Relaxed point defects in Ga7Se10 (C2)

Each is one defect in a periodic cell, named by the atoms that it adds and removes. Nearby atoms may have rearranged, and its site needn't be the most stable one. Unless it was free, the lattice is the bulk crystal's, which may come from another functional.

One interstitial Ga atom (Ga29Se40, charge +3), loosely relaxed in r2SCAN+rVV10:
69
Lattice="0 13.3524 0 -6.8844 6.6762 9.4844 6.9237 6.6762 9.8235" pbc="T T T"
Ga -0.704 9.591 1.405
Se -1.082 11.638 2.597
Se -1.285 7.834 2.975
Ga 0.563 2.857 3.283
Se 2.27 6.859 3.285
Se 1.572 14.072 4.067
Ga -1.051 9.896 4.421
Se -0.013 4.416 4.928
Ga 1.115 9.851 5.38
Se -3.145 10.532 5.431
Se -1.665 14.081 5.466
Se 3.71 3.908 5.59
Ga -4.147 8.329 5.987
Ga 2.632 15.085 6.048
Ga -3.45 4.745 6.459
Se -2.247 6.827 6.454
Ga -0.485 16.094 6.543
Ga 3.434 11.444 6.584
Se 1.375 7.809 6.779
Se 1.085 11.648 7.18
Ga -3.249 14.496 7.293
Ga 3.671 7.675 7.528
Se -5.638 8.597 7.777
Se 1.238 15.254 7.91
Se -2.352 16.677 8.045
Se 4.606 10.024 8.161
Ga 0.721 9.557 8.33
Se -1.668 9.457 8.829
Ga 5.041 13.816 8.883
Ga -1.86 6.975 8.966
Se -3.092 12.892 8.998
Se 5.214 16.221 9.019
Se 3.962 19.709 9.397
Se 0.009 19.035 9.675
Se -3.906 19.687 9.997
Se 3.3 12.768 10.305
Ga -4.841 13.709 10.327
Se -5.2 16.137 10.344
Ga 1.875 20.302 10.381
Se 1.67 9.424 10.535
Ga 5.135 11.104 10.525
Ga -0.73 9.599 11.041
Se -4.569 10.093 11.149
Se 2.387 16.584 11.321
Se -1.244 15.255 11.435
Se 5.605 8.94 11.586
Ga -3.689 21.167 11.772
Se -1.055 11.664 12.229
Ga 3.327 14.466 12.151
Se -1.397 21.211 12.592
Ga -3.424 11.429 12.774
Ga 0.474 16.025 12.829
Se 2.29 20.162 12.889
Ga 3.449 18.031 12.956
Ga -2.676 15.057 13.266
Ga 4.039 21.795 13.471
Se 1.698 13.987 13.841
Se -3.73 17.249 13.789
Ga -1.12 9.874 14.009
Se 3.074 10.619 13.952
Se 0.041 17.678 14.465
Ga 1.007 23.291 15.032
Se -1.629 14.033 15.222
Se -2.306 20.238 15.975
Ga -0.335 16.053 16.12
Se 1.348 21.218 16.39
Se 1.088 11.69 16.837
Ga 0.754 22.956 17.966
Se 0.065 19.109 19.042

One interstitial Ga atom (Ga29Se40, charge -1), loosely relaxed in r2SCAN+rVV10:
69
Lattice="0 13.3524 0 -6.8844 6.6762 9.4844 6.9237 6.6762 9.8235" pbc="T T T"
Se -1.298 1.929 1.85
Se -1.141 11.779 2.611
Se -1.371 7.693 2.96
Ga 0.521 2.588 3.286
Se 2.298 6.781 3.289
Ga -0.952 9.789 3.951
Se 1.678 13.938 4.203
Se 0.051 4.239 4.894
Ga 1.084 9.833 5.176
Se -2.939 10.441 5.375
Se -1.702 13.979 5.604
Se 3.716 17.177 5.634
Ga -4.114 8.355 5.907
Ga 2.719 14.974 6.192
Ga -3.467 4.677 6.508
Se -2.267 6.765 6.49
Ga 3.464 11.346 6.567
Se 4.593 13.459 6.647
Ga -0.499 15.997 6.56
Se 1.325 7.806 6.69
Se 1.057 11.571 7.062
Ga 3.63 7.789 7.445
Ga -3.259 14.434 7.445
Se -5.599 8.622 7.735
Se 1.221 15.236 7.964
Se -2.312 16.645 8.08
Se 4.568 9.948 8.183
Ga 0.678 9.528 8.256
Se -1.689 9.417 8.882
Se 5.159 16.206 8.945
Ga -1.901 6.935 8.962
Se -3.051 12.848 9.135
Ga 5.054 13.855 9.16
Se 3.743 19.558 9.184
Se -0.033 19.023 9.739
Ga 6.481 19.702 10.034
Se -3.871 19.604 10.12
Se 3.098 12.959 10.259
Ga -4.968 13.734 10.272
Se -5.087 16.093 10.444
Ga 1.834 20.309 10.442
Se 1.679 9.427 10.466
Ga -0.7 9.538 11.081
Se -4.561 9.954 11.218
Se 2.361 16.689 11.375
Se -1.172 15.211 11.454
Ga 5.197 11.701 11.801
Ga -3.634 21.094 11.894
Ga 3.332 14.523 12.061
Se -1.046 11.571 12.305
Se -1.334 21.162 12.661
Ga -3.452 11.345 12.833
Ga 0.517 16.027 12.872
Se 2.237 20.163 12.927
Ga 3.51 18.075 12.979
Ga -2.672 14.967 13.225
Ga 4.118 21.638 13.513
Se 1.704 13.995 13.825
Se -3.643 17.184 13.758
Se 3.076 10.471 14.026
Ga -1.068 9.82 14.132
Se 0.027 17.644 14.528
Se -1.63 13.961 15.208
Ga 1.047 23.125 15.202
Ga -0.42 16.005 16.153
Se 1.344 21.157 16.585
Se 1.109 24.939 16.921
Ga 0.626 22.898 18.278
Se 0.067 19.125 19.185

One interstitial Ga atom (Ga29Se40, charge -3), relaxed in r2SCAN+rVV10:
69
Lattice="0 13.3524 0 -6.8844 6.6762 9.4844 6.9237 6.6762 9.8235" pbc="T T T"
Ga -0.626 9.586 1.379
Se -1.178 2.032 1.75
Se -1.038 11.611 2.549
Se -1.354 7.819 2.919
Se 2.021 7.372 3.106
Ga 0.626 2.723 3.166
Se 1.777 14.072 4.195
Ga -1.093 9.851 4.293
Se 0.081 4.299 4.845
Ga 1.166 9.775 4.993
Se -1.697 13.96 5.413
Se -2.759 10.255 5.939
Ga -4.092 8.278 6.02
Se 4.225 16.941 6.119
Ga 2.834 15.005 6.219
Ga -3.502 4.631 6.434
Ga -0.463 15.973 6.434
Se -2.287 6.679 6.521
Se 1.315 7.817 6.587
Ga 3.384 11.351 6.585
Se 4.63 13.374 6.681
Se 0.995 11.63 6.92
Ga -3.262 14.378 7.253
Ga 3.603 7.748 7.378
Se 1.203 15.225 7.907
Se -2.343 16.573 7.969
Ga 0.578 9.59 8.084
Se 4.529 9.916 8.124
Se -1.718 9.42 8.884
Ga -1.862 6.958 8.978
Se -3.035 12.935 9.067
Se 5.2 16.087 9.059
Ga 5.024 13.618 9.16
Se 3.823 19.625 9.191
Se -6.827 12.415 9.406
Se 0.077 19.082 9.585
Se -5.198 16.201 10.032
Ga 6.775 19.899 9.975
Se -3.822 19.624 10.145
Se 1.703 9.553 10.199
Ga -4.996 13.748 10.161
Se 3.047 12.953 10.272
Ga 1.868 20.468 10.337
Ga -0.622 9.637 11.031
Se -4.479 10.066 11.188
Se -1.147 15.282 11.394
Se 2.401 16.739 11.37
Ga -3.594 21.269 11.831
Ga 3.264 14.567 11.976
Se -1.016 11.628 12.225
Se -1.297 21.179 12.565
Ga 0.577 16.062 12.79
Se 2.048 20.727 12.761
Ga -2.741 15.079 13.083
Ga 4.17 21.724 13.312
Ga -3.715 11.646 13.376
Ga 3.164 18.296 13.53
Se -3.591 17.321 13.728
Se 1.767 14.039 13.847
Ga -1.033 9.888 13.919
Se 3.348 10.628 13.906
Se 0.119 17.649 14.506
Ga 1.224 23.054 14.607
Se -1.71 13.984 15.058
Ga -0.493 15.98 16.062
Se 1.372 21.152 16.252
Se 1.036 11.616 16.582
Se 1.205 15.284 17.564
Ga 0.609 22.919 17.734

One interstitial Ga atom (Ga29Se40, charge +2, atomic moments summing to 0.6 μB), loosely relaxed in r2SCAN+rVV10:
69
Lattice="0 13.3524 0 -6.8844 6.6762 9.4844 6.9237 6.6762 9.8235" pbc="T T T"
Se -0.015 5.713 0.092
Ga -0.675 9.565 1.386
Se -1.188 1.912 1.802
Se -0.986 11.631 2.572
Se -1.304 7.815 2.942
Ga 0.486 2.687 3.248
Se 1.72 13.997 4.179
Ga -0.955 9.852 4.348
Se 0.049 4.318 4.899
Ga 1.169 9.83 5.382
Se -3.019 10.552 5.42
Se -1.591 13.992 5.535
Se 3.808 3.873 5.637
Ga -4.042 8.375 5.923
Ga 2.76 15.023 6.121
Ga -3.337 4.684 6.429
Se -2.212 6.822 6.49
Ga -0.368 16.032 6.542
Ga 3.507 11.383 6.602
Se 1.409 7.796 6.784
Se 1.135 11.622 7.165
Ga -3.192 14.514 7.247
Ga 3.706 7.751 7.564
Ga -5.264 11.554 7.693
Se -5.523 8.919 7.779
Se 1.323 15.24 7.952
Se -2.262 16.626 8.067
Se 4.61 10.001 8.221
Ga 0.777 9.55 8.341
Se -1.617 9.44 8.851
Se -3.233 12.763 8.932
Ga -1.835 6.965 9.008
Se 5.277 16.14 9.003
Ga 4.965 13.687 9.053
Se 3.93 19.639 9.344
Se 0.032 19.043 9.723
Se -3.895 19.704 10.017
Se 3.084 12.945 10.267
Se -5.146 16.123 10.329
Ga -4.985 13.687 10.353
Ga 1.919 20.315 10.419
Se 1.734 9.442 10.546
Ga -0.658 9.581 11.057
Se -4.527 10.013 11.223
Se 2.411 16.689 11.361
Se -1.171 15.301 11.476
Ga -3.622 21.124 11.851
Ga 3.295 14.468 12.033
Se -1.04 11.655 12.22
Se -1.31 21.197 12.621
Ga -3.404 11.367 12.823
Se -4.536 13.509 12.789
Ga 0.557 16.076 12.874
Ga 3.547 18.09 12.934
Se 2.346 20.173 12.933
Ga -2.616 15.03 13.29
Ga 4.251 21.687 13.41
Se -3.669 17.213 13.787
Se 3.256 10.563 13.944
Se 1.732 14.037 13.868
Ga -1.031 9.879 14.017
Se 0.06 17.698 14.547
Ga 1.144 23.326 14.953
Se -1.567 13.972 15.259
Ga -0.502 16.036 16.13
Se -2.196 20.17 16.085
Se 1.41 21.243 16.35
Se 1.202 11.675 16.825
Ga 0.779 22.944 17.954

One interstitial Se atom (Ga28Se41, charge +2), loosely relaxed in r2SCAN+rVV10:
69
Lattice="0 13.3524 0 -6.8844 6.6762 9.4844 6.9237 6.6762 9.8235" pbc="T T T"
Ga -0.768 9.627 1.371
Se -1.15 2.069 1.86
Se -1.136 11.682 2.547
Se -1.385 7.896 2.939
Se 2.242 6.782 3.307
Ga 0.608 2.709 3.378
Se 1.689 13.96 4.159
Ga -1.1 9.936 4.368
Se 0.043 4.307 4.993
Ga 1.069 9.839 5.307
Se -3.191 10.537 5.415
Se 3.775 3.846 5.607
Se -1.65 13.981 5.562
Ga -4.205 8.314 5.931
Ga 2.717 15.021 6.106
Se -2.276 6.816 6.428
Ga -3.414 4.7 6.451
Ga 3.462 11.343 6.452
Ga -0.445 16 6.602
Se 1.325 7.8 6.704
Se 1.107 11.626 7.095
Ga -3.266 14.44 7.343
Ga 3.655 7.715 7.416
Se 4.544 9.948 8.028
Se 1.302 15.212 7.963
Se -2.346 16.623 8.066
Ga 0.722 9.556 8.266
Se -1.669 9.46 8.805
Ga -1.879 6.983 8.935
Ga 4.943 13.719 8.914
Se -3.316 12.774 9.005
Se 5.216 16.144 8.965
Se 3.94 19.688 9.272
Se 0.009 19.071 9.651
Se 6.791 12.263 9.798
Se -3.904 19.667 9.996
Se 3.077 13.012 10.251
Ga 1.914 20.326 10.323
Ga -5.013 13.649 10.379
Se -5.254 16.095 10.352
Se 1.699 9.45 10.466
Ga -0.691 9.571 11.005
Se -4.549 10.002 11.215
Se 5.008 11.272 11.175
Se 2.308 16.723 11.296
Se -1.27 15.198 11.357
Ga -3.639 21.098 11.811
Ga 3.235 14.592 12.051
Se -1.04 11.625 12.217
Se -1.332 21.174 12.568
Ga -3.404 11.375 12.793
Ga 0.416 16.025 12.767
Se 2.314 20.23 12.863
Ga 3.392 18.08 12.959
Ga -2.707 15.006 13.193
Ga 4.174 21.713 13.493
Se -3.784 17.193 13.653
Se 1.67 14.005 13.771
Ga -1.07 9.833 13.987
Se 3.139 10.534 13.963
Se -0.025 17.646 14.411
Ga 1.054 23.214 15.011
Se -1.653 13.947 15.11
Se -2.246 20.152 15.988
Ga -0.445 15.998 16.053
Se 1.346 21.149 16.392
Se 1.118 11.625 16.816
Se 1.223 15.259 17.527
Ga 0.748 22.896 17.951

One interstitial Se atom (Ga28Se41, charge +4), loosely relaxed in r2SCAN+rVV10:
69
Lattice="0 13.3524 0 -6.8844 6.6762 9.4844 6.9237 6.6762 9.8235" pbc="T T T"
Ga -0.77 9.582 1.389
Se -1.086 11.578 2.673
Ga 0.519 2.272 2.943
Se -1.339 7.779 2.871
Se 2.309 6.801 3.469
Se 1.614 13.738 4.001
Se -0.271 4.015 4.3
Ga -1.035 9.73 4.421
Ga 1.122 9.72 5.431
Se -3.086 10.481 5.476
Se -1.73 13.961 5.465
Se 3.598 17.15 5.592
Ga -4.127 8.311 5.973
Ga 2.548 14.954 5.95
Ga -0.515 16.018 6.283
Ga -3.415 4.794 6.381
Se -2.155 6.837 6.408
Se 4.5 13.578 6.399
Ga 3.442 11.401 6.514
Se 1.514 7.766 6.973
Se 1.086 11.6 7.143
Ga -3.213 14.616 7.272
Ga 3.813 7.938 7.703
Se -5.571 8.605 7.81
Se 1.143 15.307 7.763
Se -2.229 16.752 7.914
Se 4.631 10.154 8.171
Ga 0.771 9.592 8.413
Ga 4.73 13.929 8.848
Ga -1.68 6.939 8.916
Se -1.625 9.417 8.859
Se 5.246 16.312 8.962
Se -2.83 13.17 9.17
Se -5.364 11.975 9.384
Se 0.286 19.084 9.654
Se 4.315 6.887 9.936
Se -3.638 19.481 9.995
Se 3.075 12.978 10.178
Se -5.213 16.261 10.396
Ga -4.584 13.972 10.619
Se 1.673 9.58 10.656
Ga 1.883 20.491 10.662
Ga -0.741 9.577 11.091
Se -4.436 9.738 11.174
Se 5.256 8.721 11.409
Se 2.357 16.681 11.352
Se -1.261 15.208 11.527
Ga -3.485 20.853 11.851
Ga 3.252 14.467 11.999
Se -1.18 11.631 12.243
Se -1.246 21.16 12.684
Ga -3.534 11.28 12.801
Ga 0.508 15.994 12.863
Ga 3.44 17.999 13.032
Se 2.19 20.107 13.073
Ga -2.584 14.942 13.448
Ga 3.966 21.708 13.498
Se 1.731 13.98 13.829
Se -3.731 17.099 13.785
Se 3.092 10.612 13.9
Ga -1.156 9.886 14.069
Se 0.018 17.619 14.493
Ga 1.009 23.453 15.022
Se -1.572 13.922 15.421
Ga -0.345 16.038 16.197
Se 1.418 21.34 16.359
Se 1.164 11.759 16.878
Se -0.204 19.088 17.911
Ga 0.783 23.006 17.98

One interstitial Se atom (Ga28Se41, charge -2), loosely relaxed in r2SCAN+rVV10:
69
Lattice="0 13.3524 0 -6.8844 6.6762 9.4844 6.9237 6.6762 9.8235" pbc="T T T"
Ga -0.671 9.458 1.376
Se -1.223 1.832 1.772
Se -0.157 5.57 1.826
Se -1.022 11.619 2.452
Ga 0.23 3.421 2.757
Se -1.472 8.011 3.142
Se 2.403 6.903 3.501
Se 1.625 13.901 4.17
Ga -1.061 10.054 4.404
Se 0.056 4.277 4.984
Ga 1.117 9.901 5.347
Se -3.17 10.661 5.437
Se -1.635 13.97 5.542
Se 3.792 17.177 5.656
Ga -4.123 8.397 5.955
Ga 2.617 14.99 6.023
Ga -3.321 4.702 6.46
Se -2.232 6.861 6.511
Ga 3.499 11.402 6.516
Se 4.523 13.556 6.455
Ga -0.409 15.948 6.534
Se 1.367 7.853 6.743
Se 1.136 11.644 7.185
Ga -3.242 14.421 7.321
Ga 3.7 7.803 7.485
Se -5.536 8.689 7.797
Se 1.296 15.219 7.955
Se -2.288 16.609 8.057
Se 4.548 10.011 8.179
Ga 0.759 9.569 8.334
Se -1.633 9.472 8.877
Ga 5.043 13.537 8.904
Ga -1.871 7.004 9.026
Se -3.148 12.826 9.043
Se 5.257 16.035 8.987
Se 3.888 19.651 9.26
Se 0.048 19.114 9.687
Ga -5.428 12.983 9.774
Se -3.817 19.629 10.149
Se 3.169 12.952 10.256
Se -5.269 15.602 10.277
Ga 1.94 20.369 10.403
Se 1.717 9.482 10.544
Ga -0.689 9.607 11.092
Se -4.375 9.955 11.27
Se 2.336 16.74 11.325
Se -1.21 15.272 11.484
Ga 3.253 14.538 11.986
Ga -3.65 21.076 12.007
Se -1.046 11.688 12.233
Se -1.266 21.231 12.678
Ga -3.452 11.472 12.886
Ga 0.482 16.082 12.861
Ga 3.515 18.096 12.908
Se 2.379 20.221 12.891
Ga -2.602 14.943 13.359
Ga 4.283 21.751 13.433
Se 1.723 14.059 13.828
Se -3.682 17.169 13.754
Se 3.327 10.674 13.921
Ga -1.008 9.954 14.052
Se 0.068 17.693 14.521
Ga 1.198 23.444 14.949
Se -1.466 14.031 15.324
Se 1.472 21.339 16.149
Ga -0.371 16.13 16.252
Se 1.228 24.997 16.932
Se 0.103 19.028 17.779
Ga 0.776 22.822 17.937

One interstitial Se atom (Ga28Se41, charge -4), loosely relaxed in r2SCAN+rVV10:
69
Lattice="0 13.3524 0 -6.8844 6.6762 9.4844 6.9237 6.6762 9.8235" pbc="T T T"
Se 0.004 5.63 0.087
Ga -0.654 10.189 1.257
Se -1.109 1.872 1.742
Se -1.347 8.135 2.833
Se -1.269 11.814 3.006
Ga 0.557 2.637 3.203
Se 2.301 6.757 3.264
Se 1.696 13.98 4.214
Ga -1.218 9.903 4.522
Se 0.082 4.288 4.831
Ga 1.018 9.899 5.363
Se -3.366 10.527 5.448
Se -1.687 14.045 5.584
Se 3.951 17.133 5.635
Ga -4.197 8.258 5.926
Ga 2.818 14.999 6.14
Ga -3.309 4.776 6.155
Se -2.226 6.881 6.302
Ga 3.535 11.388 6.526
Ga -0.444 16.055 6.5
Se 1.421 7.876 6.734
Se 4.689 13.465 6.718
Se 1.208 11.703 7.115
Ga -3.27 14.576 7.38
Ga 3.688 7.786 7.522
Se 1.291 15.324 7.906
Se -2.321 16.8 7.921
Se -1.644 9.698 8.036
Se 4.601 9.998 8.154
Ga 0.693 9.653 8.289
Ga -1.799 7.437 9.039
Se 5.201 16.008 9.017
Se -3.018 12.982 9.068
Ga 5.062 13.623 9.228
Se 3.821 19.697 9.34
Se -6.844 18.769 9.465
Se -0.052 19.227 9.574
Se -3.798 19.862 9.905
Ga -5.02 13.644 10.196
Se 3.043 12.96 10.316
Ga 1.811 20.438 10.344
Se -5.165 16.022 10.373
Se 1.54 9.488 10.5
Ga -1.102 9.203 10.849
Se -4.426 9.939 11.261
Se 2.286 16.784 11.291
Se -1.254 15.245 11.416
Ga -3.507 21.031 11.916
Ga 3.298 14.595 11.961
Se -1.066 11.45 12.148
Ga 0.463 16.057 12.795
Ga -3.354 11.363 12.859
Se 2.244 20.284 12.892
Ga 3.279 18.119 13.029
Se -1.381 20.827 12.986
Ga -2.732 14.972 13.219
Ga 4.291 21.611 13.326
Se 3.315 10.445 13.742
Se 1.686 14.067 13.712
Se -3.761 17.177 13.737
Ga -0.947 9.657 13.857
Se -0.053 17.656 14.464
Ga 1.221 23.136 14.789
Se -1.639 14 15.182
Ga -0.427 16.024 16.132
Se 1.241 11.754 16.214
Se 1.371 21.432 16.544
Se 1.249 15.243 17.551
Ga 0.704 23.515 18.054

One interstitial Se atom (Ga28Se41, charge +1, atomic moments summing to 0.7 μB), loosely relaxed in r2SCAN+rVV10:
69
Lattice="0 13.3524 0 -6.8844 6.6762 9.4844 6.9237 6.6762 9.8235" pbc="T T T"
Ga -0.748 9.617 1.362
Se -1.204 1.91 1.888
Se -1.144 11.662 2.567
Se -1.381 7.87 2.911
Se 2.227 6.817 3.262
Ga 0.568 2.656 3.368
Se 1.697 13.938 4.175
Ga -1.108 9.882 4.362
Se -0.013 4.29 4.938
Ga 1.066 9.852 5.308
Se -3.188 10.522 5.413
Se 3.733 3.857 5.6
Se -1.664 13.962 5.583
Ga -4.214 8.308 5.91
Ga 2.717 15.01 6.126
Ga -3.426 4.7 6.422
Se -2.284 6.825 6.418
Ga 3.477 11.385 6.441
Ga -0.453 16.013 6.588
Se 1.334 7.821 6.714
Se 1.108 11.634 7.091
Ga 3.661 7.775 7.43
Ga -3.245 14.455 7.372
Se 4.557 10.005 8.036
Se 1.271 15.213 7.957
Se -2.345 16.666 8.049
Ga 0.723 9.573 8.279
Se -1.677 9.477 8.8
Ga -1.882 6.998 8.926
Ga 5.004 13.708 9.004
Se 5.217 16.168 8.969
Se -3.067 12.936 9.125
Se 3.92 6.37 9.276
Se 0.005 19.084 9.642
Se -3.9 19.677 9.996
Se 3.058 13.001 10.181
Ga -4.992 13.69 10.28
Se -5.233 16.158 10.349
Ga 1.895 20.346 10.344
Se 1.678 9.467 10.489
Ga -0.714 9.577 11.009
Se -4.602 9.995 11.208
Se 5.11 10.899 11.296
Se 2.322 16.695 11.285
Se -1.253 15.216 11.376
Ga -3.659 21.112 11.814
Ga 3.234 14.509 11.979
Se -1.083 11.616 12.236
Se -1.354 21.181 12.568
Ga -3.465 11.389 12.788
Ga 0.445 16.021 12.777
Se 2.262 20.18 12.883
Ga 3.384 18.044 12.951
Ga -2.72 15.005 13.188
Ga 4.112 21.659 13.548
Se -3.787 17.204 13.65
Se 1.679 13.987 13.755
Se 3.119 10.512 13.949
Ga -1.096 9.833 14.012
Se -0.011 17.653 14.412
Ga 1.051 23.19 15.019
Se -1.663 13.967 15.119
Se -2.24 20.19 16.027
Ga -0.452 16.018 16.056
Se 1.367 21.157 16.423
Se 1.11 11.637 16.791
Se 1.222 15.262 17.515
Ga 0.739 22.924 17.961
Se 0.089 19.119 19.109

One interstitial Se atom (Ga28Se41, charge +3, atomic moments summing to 0.7 μB), loosely relaxed in r2SCAN+rVV10:
69
Lattice="0 13.3524 0 -6.8844 6.6762 9.4844 6.9237 6.6762 9.8235" pbc="T T T"
Se 0.051 5.687 1.107
Ga -0.704 9.535 1.416
Se -1.052 11.589 2.644
Ga 0.548 2.328 2.891
Se -1.365 7.872 3.029
Se 2.389 6.828 3.457
Se 1.655 13.79 3.915
Se -0.307 3.993 4.307
Ga -1.021 9.85 4.478
Ga 1.171 9.779 5.422
Se 3.598 3.815 5.505
Se -3.103 10.528 5.507
Se -1.752 13.922 5.469
Ga 2.575 14.969 5.877
Ga -4.063 8.295 5.961
Ga -0.543 15.957 6.284
Ga -3.428 4.732 6.423
Se -2.131 6.766 6.392
Ga 3.529 11.412 6.479
Se 1.592 7.809 6.939
Se 1.181 11.638 7.162
Ga -3.269 14.453 7.335
Ga 3.886 8.006 7.687
Se 1.185 15.314 7.708
Se -5.499 8.59 7.809
Se -2.266 16.637 7.923
Se 4.731 10.211 8.168
Ga 0.838 9.61 8.388
Se -1.563 9.396 8.789
Ga 4.769 13.794 8.77
Ga -1.619 6.915 8.883
Se -3.132 12.841 9.027
Se 5.252 16.206 9.005
Se 0.367 19.072 9.583
Se 4.359 6.927 9.919
Se -3.555 19.454 9.992
Se 3.092 12.974 10.182
Se -5.186 16.091 10.376
Ga -4.75 13.67 10.51
Se 1.713 9.58 10.639
Ga 1.921 20.49 10.633
Ga -0.708 9.603 11.031
Se -4.497 9.849 11.02
Se 5.25 8.745 11.418
Se 2.387 16.692 11.354
Se -1.188 15.216 11.52
Ga -3.504 21.004 11.717
Ga 3.281 14.472 11.992
Se -1.162 11.657 12.16
Se -1.265 21.208 12.612
Ga -3.524 11.306 12.705
Ga 0.539 16.031 12.873
Ga 3.482 18.001 13.027
Se 2.206 20.098 13.042
Ga -2.536 14.937 13.408
Ga 3.97 21.701 13.512
Se 1.755 13.998 13.826
Se -3.679 17.111 13.759
Se 3.075 10.587 13.921
Ga -1.148 9.934 13.997
Se 0.075 17.655 14.531
Ga 0.979 23.428 15.027
Se -1.512 13.958 15.413
Se -2.355 20.275 15.813
Ga -0.263 16.047 16.209
Se 1.366 21.317 16.311
Se 1.156 11.714 16.901
Ga 0.776 22.944 17.994
Se 0.002 19.21 18.141

One interstitial Se atom (Ga28Se41, charge -1, atomic moments summing to 0.7 μB), loosely relaxed in r2SCAN+rVV10:
69
Lattice="0 13.3524 0 -6.8844 6.6762 9.4844 6.9237 6.6762 9.8235" pbc="T T T"
Ga -0.72 9.532 1.391
Se -0.26 5.441 1.608
Se -1.231 1.819 1.774
Se -1.046 11.642 2.528
Ga 0.252 3.359 2.783
Se -1.425 7.97 3.101
Se 1.629 13.913 4.16
Ga -1.064 10.002 4.424
Se 0.068 4.328 4.948
Ga 1.116 9.884 5.356
Se -3.158 10.622 5.47
Se 3.802 3.832 5.631
Se -1.639 13.981 5.555
Ga -4.135 8.372 5.969
Ga 2.636 14.998 6.002
Ga -3.341 4.703 6.436
Se -2.236 6.851 6.499
Ga 3.504 11.393 6.51
Ga -0.408 15.977 6.498
Se 1.383 7.835 6.745
Se 1.142 11.641 7.174
Ga -3.227 14.435 7.358
Ga 3.707 7.802 7.498
Se -5.59 8.648 7.783
Se 1.305 15.259 7.92
Se -2.277 16.638 8.035
Se 4.572 10.023 8.168
Ga 0.762 9.564 8.326
Se -1.627 9.458 8.861
Ga 4.988 13.648 8.875
Ga -1.858 6.982 9.017
Se 5.243 16.122 8.986
Se -3.132 12.872 9.104
Se 3.913 19.655 9.271
Se 0.053 19.081 9.684
Se -3.83 19.621 10.11
Se 3.15 12.973 10.222
Ga -5.245 13.31 10.164
Se -5.26 15.846 10.325
Ga 1.94 20.341 10.396
Se 1.728 9.457 10.531
Ga -0.672 9.577 11.072
Se -4.383 9.948 11.222
Se 2.364 16.723 11.351
Se -1.184 15.269 11.465
Ga 3.263 14.504 11.998
Ga -3.667 21.064 11.965
Se -1.009 11.652 12.236
Se -1.287 21.193 12.639
Ga -3.4 11.409 12.843
Se -4.479 13.527 12.839
Ga 0.502 16.069 12.868
Se 2.35 20.207 12.899
Ga 3.493 18.088 12.962
Ga -2.618 14.971 13.3
Ga 4.262 21.716 13.43
Se -3.703 17.174 13.734
Se 1.729 14.039 13.829
Se 3.286 10.62 13.919
Ga -1.013 9.885 14.033
Se 0.061 17.688 14.522
Ga 1.177 23.358 14.953
Se -1.53 14.012 15.265
Se -2.325 20.223 15.929
Ga -0.392 16.085 16.203
Se 1.447 21.278 16.244
Se 1.202 24.992 16.872
Ga 0.762 22.864 17.942
Se 0.147 19.133 18.113

One interstitial Se atom (Ga28Se41, charge -5, atomic moments summing to 0.6 μB), loosely relaxed in r2SCAN+rVV10:
69
Lattice="0 13.3524 0 -6.8844 6.6762 9.4844 6.9237 6.6762 9.8235" pbc="T T T"
Se -0.01 5.658 0.076
Ga -0.588 10.261 1.204
Se -1.127 1.903 1.757
Se -1.358 8.075 2.801
Se -1.284 11.767 2.972
Ga 0.542 2.66 3.206
Se 1.659 13.983 4.255
Ga -1.236 9.817 4.472
Se 0.063 4.305 4.838
Ga 0.988 9.89 5.336
Se -3.364 10.488 5.423
Se -1.652 14.03 5.562
Se 3.86 17.162 5.701
Ga -4.202 8.199 5.861
Ga -3.379 4.806 6.027
Se -2.259 6.84 6.131
Ga 2.758 15.005 6.204
Ga 3.517 11.391 6.529
Ga -0.515 16.077 6.5
Se 1.42 7.865 6.704
Se 4.639 13.498 6.747
Se 1.184 11.677 7.117
Ga -3.318 14.518 7.318
Ga 3.685 7.794 7.455
Se -2.457 16.8 7.834
Se 1.204 15.345 7.94
Se -1.666 9.584 7.999
Se 4.613 9.995 8.129
Ga 0.648 9.619 8.275
Ga -6.011 17.023 8.318
Se 5.255 16.095 9.011
Se -3.02 13.007 9.09
Se 3.928 6.361 9.279
Ga 5.082 13.716 9.257
Ga -1.641 7.628 9.478
Se -6.708 18.92 9.567
Se 0.002 19.236 9.551
Se -3.665 19.859 9.941
Ga -5.04 13.683 10.174
Se 3.047 12.979 10.272
Ga 1.907 20.367 10.313
Se 1.611 9.467 10.475
Se -5.133 16.017 10.596
Ga -0.839 9.184 11.136
Se -4.418 9.918 11.276
Se 2.29 16.777 11.252
Se -1.29 15.3 11.355
Ga 3.293 14.586 11.953
Ga -3.566 21.002 11.976
Se -1.026 11.408 12.221
Se -4.573 13.418 12.734
Ga 0.441 16.081 12.74
Se 2.26 20.24 12.833
Ga -3.37 11.345 12.886
Ga 3.268 18.073 13.016
Se -1.403 20.894 13.054
Ga -2.764 15.008 13.158
Ga 4.27 21.602 13.339
Se 1.615 14.084 13.643
Se 3.17 10.374 13.668
Se -3.786 17.2 13.735
Ga -0.99 23.043 14.079
Se -0.059 17.67 14.43
Ga 1.203 23.017 14.926
Se -1.648 14.02 15.109
Se 1.177 11.798 16.108
Ga -0.423 16.022 16.089
Se 1.405 21.117 16.354
Se 1.256 15.237 17.5
